Relaxed structures: P63/mmc Pt2B(0001) on I4/mcm CsN3(100)

14 cells of Pt2B(0001) on 2 of CsN3(100), with [5-720] along [011]; the film is strained by +2.9% and −2.8% in the plane and +0.1% along its normal. The learned potential PET-MAD placed the film on the substrate, for up to three pairs of terminations. DFT then relaxed up to 6 Å on each side of the interface, with the rest of the substrate held and the rest of the film rigid, and the same atoms of each slab alone.

The interface (42 B, 24 Cs, 72 N and 84 Pt atoms), relaxed in r2SCAN+rVV10:
222
Lattice="6.4965 7.9768 0 -6.4965 7.9768 0 0 0 48" pbc="T T F"
N -5.591 7.937 7.432
N 0.905 7.937 7.432
N -0.908 3.95 7.457
N -0.908 11.926 7.457
Cs -3.235 5.966 8.06
Cs 3.262 5.966 8.06
Cs -3.258 9.949 8.06
Cs 3.238 9.949 8.06
N 0.013 3.966 8.176
N -0.004 7.958 8.166
N 0.013 11.942 8.176
N -0.004 15.935 8.166
N 0.946 3.984 8.903
N -0.925 7.98 8.909
N 5.571 7.979 8.909
N 0.946 11.961 8.903
N -2.45 3.973 10.469
N -4.047 7.955 10.47
N 2.45 7.955 10.47
N -2.45 11.95 10.469
Cs 0 1.989 11.312
N 3.229 3.981 11.314
Cs -0.004 5.977 11.309
N -3.228 7.966 11.315
N 3.268 7.966 11.315
Cs 0 9.966 11.312
N 3.229 11.957 11.314
Cs -0.004 13.954 11.309
N 2.411 3.988 12.159
N -2.411 7.977 12.159
N 4.085 7.977 12.159
N 2.411 11.965 12.159
N -0.837 3.988 13.733
N -5.659 7.977 13.733
N 0.837 7.977 13.733
N -0.837 11.965 13.733
N 0 0 14.57
N 0 3.988 14.57
Cs -3.248 5.983 14.57
Cs 3.248 5.983 14.57
N 0 7.977 14.57
Cs -3.248 9.971 14.57
Cs 3.248 9.971 14.57
N 0 11.965 14.57
N 0.837 3.988 15.407
N -0.837 7.977 15.407
N 5.659 7.977 15.407
N 0.837 11.965 15.407
N -2.411 3.988 16.981
N -4.085 7.977 16.981
N 2.411 7.977 16.981
N -2.411 11.965 16.981
Cs 0 1.994 17.819
N -3.248 3.988 17.819
N 3.248 3.988 17.819
Cs 0 5.983 17.819
N -3.248 7.977 17.819
N 3.248 7.977 17.819
Cs 0 9.971 17.819
Cs 0 13.959 17.819
N 2.411 3.988 18.656
N -2.411 7.977 18.656
N 4.085 7.977 18.656
N 2.411 11.965 18.656
N -0.837 3.988 20.23
N -5.659 7.977 20.23
N 0.837 7.977 20.23
N -0.837 11.965 20.23
N -0.026 7.943 21.031
N 6.469 7.996 21.029
N -0.002 4.005 21.06
Cs -3.3 5.983 21.105
Cs 3.254 5.964 21.124
Cs -3.266 9.953 21.063
Cs 3.232 9.976 21.122
N 0.003 11.975 21.055
N -0.887 7.912 21.834
N 5.605 8.016 21.827
N 0.833 4.021 21.892
N 0.843 11.986 21.881
N -2.337 11.801 23.438
N -4.137 8.014 23.609
N -2.639 4.056 23.678
N 2.715 8.053 23.669
Cs -0.165 2.03 24.229
Cs 0.13 9.88 24.199
Cs -0.219 14.011 24.234
Cs -0.151 5.986 24.27
N -3.334 8.156 24.45
N -2.971 11.538 24.391
N 2.866 7.224 24.486
N 2.984 12.052 24.458
N 3.005 6.322 25.24
N -2.472 8.302 25.249
N 2.059 12.079 25.194
N -3.656 11.25 25.307
Pt 2.015 11.952 27.322
Pt 2.877 6.263 27.366
Pt -2.695 8.439 27.372
Pt -3.227 11.328 27.403
Pt 0.986 1.635 27.524
Pt -1.752 2.77 27.471
Pt 0.503 4.538 27.522
Pt -2.168 5.62 27.502
Pt -5.027 6.796 27.503
Pt 0.133 7.44 27.533
Pt 5.218 7.914 27.471
Pt 2.443 9.114 27.48
Pt -0.384 10.252 27.546
Pt -0.844 13.027 27.537
B -2.809 4.086 28.83
B 2.196 4.671 28.811
B -3.338 6.879 28.836
B 1.792 7.559 28.828
B -3.814 9.747 28.805
B 1.319 10.348 28.788
B 0.823 13.231 28.83
B -0.084 2.941 28.869
B -0.532 5.828 28.894
B 4.605 6.378 28.853
B -6.121 8.048 28.864
B -0.969 8.666 28.885
B 4.11 9.209 28.874
B -1.481 11.491 28.905
Pt 2.887 6.237 30.099
Pt -2.687 8.479 30.11
Pt -3.186 11.342 30.143
Pt 1.948 11.931 30.067
Pt 1.018 1.643 30.302
Pt -1.763 2.808 30.288
Pt 0.552 4.494 30.303
Pt -2.223 5.646 30.3
Pt -5.014 6.778 30.299
Pt 0.113 7.35 30.315
Pt 5.202 7.947 30.284
Pt 2.408 9.086 30.288
Pt -0.349 10.202 30.322
Pt -0.844 13.059 30.327
Pt -0.115 2.89 32.631
Pt -2.899 4.03 32.631
Pt 2.206 4.599 32.631
Pt -0.579 5.739 32.631
Pt 4.526 6.309 32.631
Pt -3.363 6.878 32.631
Pt 1.742 7.448 32.631
Pt -6.147 8.018 32.631
Pt -1.043 8.588 32.631
Pt 4.062 9.157 32.631
Pt -3.827 9.727 32.631
Pt 1.277 10.297 32.631
Pt -1.507 11.437 32.631
Pt 0.814 13.146 32.631
B 0.985 1.603 34.018
B -1.799 2.743 34.018
B 0.521 4.452 34.018
B -2.263 5.592 34.018
B 2.841 6.161 34.018
B -5.047 6.731 34.018
B 0.057 7.301 34.018
B 5.162 7.871 34.018
B -2.727 8.441 34.018
B 2.377 9.01 34.018
B -0.407 10.15 34.018
B -3.191 11.289 34.018
B 1.913 11.859 34.018
B -0.871 12.999 34.018
Pt -0.113 2.888 35.404
Pt -2.897 4.028 35.404
Pt 2.207 4.598 35.404
Pt -0.577 5.737 35.404
Pt 4.527 6.307 35.404
Pt -3.361 6.877 35.404
Pt 1.743 7.447 35.404
Pt -6.146 8.016 35.404
Pt -1.041 8.586 35.404
Pt 4.063 9.156 35.404
Pt -3.826 9.726 35.404
Pt 1.279 10.295 35.404
Pt -1.505 11.435 35.404
Pt 0.815 13.144 35.404
Pt 0.997 1.633 37.774
Pt -1.787 2.772 37.774
Pt 0.533 4.481 37.774
Pt -2.251 5.621 37.774
Pt 2.853 6.191 37.774
Pt -5.035 6.761 37.774
Pt 0.069 7.33 37.774
Pt 5.173 7.9 37.774
Pt -2.715 8.47 37.774
Pt 2.389 9.04 37.774
Pt -0.395 10.179 37.774
Pt -3.179 11.319 37.774
Pt 1.925 11.888 37.774
Pt -0.859 13.028 37.774
B -0.098 2.921 39.226
B -2.882 4.061 39.226
B 2.222 4.63 39.226
B -0.562 5.77 39.226
B 4.542 6.34 39.226
B -3.346 6.91 39.226
B 1.758 7.479 39.226
B -6.13 8.049 39.226
B -1.026 8.619 39.226
B 4.078 9.189 39.226
B -3.81 9.758 39.226
B 1.294 10.328 39.226
B -1.49 11.468 39.226
B 0.83 13.177 39.226
Pt 1.001 1.636 40.564
Pt -1.783 2.775 40.564
Pt 0.537 4.485 40.564
Pt -2.247 5.624 40.564
Pt 2.857 6.194 40.564
Pt -5.032 6.764 40.564
Pt 0.073 7.333 40.564
Pt 5.177 7.903 40.564
Pt -2.711 8.473 40.564
Pt 2.393 9.043 40.564
Pt -0.391 10.182 40.564
Pt -3.176 11.322 40.564
Pt 1.929 11.892 40.564
Pt -0.855 13.031 40.564

The strained slab of P63/mmc Pt2B(0001) alone (42 B and 84 Pt atoms), relaxed in r2SCAN+rVV10:
126
Lattice="6.4965 7.9768 0 -6.4965 7.9768 0 0 0 26.88" pbc="T T F"
Pt 1.047 1.665 6.88
Pt -1.734 2.803 6.879
Pt 0.581 4.516 6.881
Pt -2.201 5.653 6.88
Pt 2.903 6.223 6.88
Pt -4.984 6.791 6.88
Pt 0.118 7.364 6.88
Pt 5.225 7.931 6.88
Pt -2.666 8.504 6.88
Pt 2.44 9.071 6.88
Pt -0.344 10.211 6.881
Pt -3.129 11.352 6.881
Pt 1.978 11.919 6.88
Pt -0.808 13.06 6.88
B -0.064 2.939 8.237
B -2.848 4.078 8.235
B 2.254 4.648 8.236
B -0.529 5.788 8.237
B 4.575 6.357 8.236
B -3.313 6.927 8.236
B 1.791 7.497 8.236
B -6.097 8.066 8.235
B -0.994 8.637 8.236
B 4.112 9.206 8.235
B -3.778 9.776 8.237
B 1.327 10.345 8.237
B -1.458 11.485 8.236
B 0.864 13.194 8.235
Pt 1.02 1.643 9.688
Pt -1.765 2.785 9.687
Pt 0.557 4.492 9.688
Pt -2.227 5.632 9.687
Pt 2.877 6.203 9.688
Pt -5.013 6.773 9.688
Pt 0.094 7.342 9.688
Pt 5.196 7.913 9.687
Pt -2.692 8.48 9.688
Pt 2.413 9.052 9.688
Pt -0.373 10.191 9.688
Pt -3.156 11.33 9.688
Pt 1.947 11.901 9.688
Pt -0.836 13.04 9.687
Pt -0.098 2.896 12.055
Pt -2.882 4.036 12.055
Pt 2.222 4.606 12.055
Pt -0.562 5.745 12.055
Pt 4.543 6.315 12.055
Pt -3.346 6.885 12.055
Pt 1.758 7.454 12.055
Pt -6.13 8.024 12.055
Pt -1.026 8.594 12.055
Pt 4.078 9.164 12.055
Pt -3.81 9.734 12.055
Pt 1.294 10.303 12.055
Pt -1.49 11.443 12.055
Pt 0.83 13.152 12.055
B 1.002 1.61 13.442
B -1.782 2.749 13.442
B 0.538 4.458 13.442
B -2.246 5.598 13.442
B 2.858 6.168 13.442
B -5.031 6.738 13.442
B 0.074 7.307 13.442
B 5.178 7.877 13.442
B -2.71 8.447 13.442
B 2.394 9.017 13.442
B -0.39 10.156 13.442
B -3.174 11.296 13.442
B 1.93 11.865 13.442
B -0.854 13.005 13.442
Pt -0.097 2.895 14.828
Pt -2.881 4.034 14.828
Pt 2.224 4.604 14.828
Pt -0.561 5.744 14.828
Pt 4.544 6.313 14.828
Pt -3.345 6.883 14.828
Pt 1.759 7.453 14.828
Pt -6.129 8.023 14.828
Pt -1.025 8.592 14.828
Pt 4.08 9.162 14.828
Pt -3.809 9.732 14.828
Pt 1.296 10.302 14.828
Pt -1.489 11.441 14.828
Pt 0.831 13.15 14.828
Pt 1.014 1.639 17.198
Pt -1.77 2.778 17.198
Pt 0.55 4.488 17.198
Pt -2.234 5.627 17.198
Pt 2.87 6.197 17.198
Pt -5.019 6.767 17.198
Pt 0.086 7.337 17.198
Pt 5.19 7.906 17.198
Pt -2.699 8.476 17.198
Pt 2.406 9.046 17.198
Pt -0.378 10.185 17.198
Pt -3.163 11.325 17.198
Pt 1.942 11.895 17.198
Pt -0.842 13.034 17.198
B -0.081 2.928 18.65
B -2.865 4.067 18.65
B 2.239 4.637 18.65
B -0.545 5.776 18.65
B 4.559 6.346 18.65
B -3.329 6.916 18.65
B 1.775 7.486 18.65
B -6.114 8.055 18.65
B -1.009 8.625 18.65
B 4.095 9.195 18.65
B -3.793 9.765 18.65
B 1.311 10.335 18.65
B -1.473 11.474 18.65
B 0.847 13.183 18.65
Pt 1.017 1.642 19.988
Pt -1.767 2.782 19.988
Pt 0.553 4.491 19.988
Pt -2.231 5.63 19.988
Pt 2.874 6.2 19.988
Pt -5.015 6.77 19.988
Pt 0.089 7.34 19.988
Pt 5.194 7.909 19.988
Pt -2.695 8.479 19.988
Pt 2.409 9.049 19.988
Pt -0.375 10.188 19.988
Pt -3.159 11.328 19.988
Pt 1.946 11.898 19.988
Pt -0.839 13.037 19.988
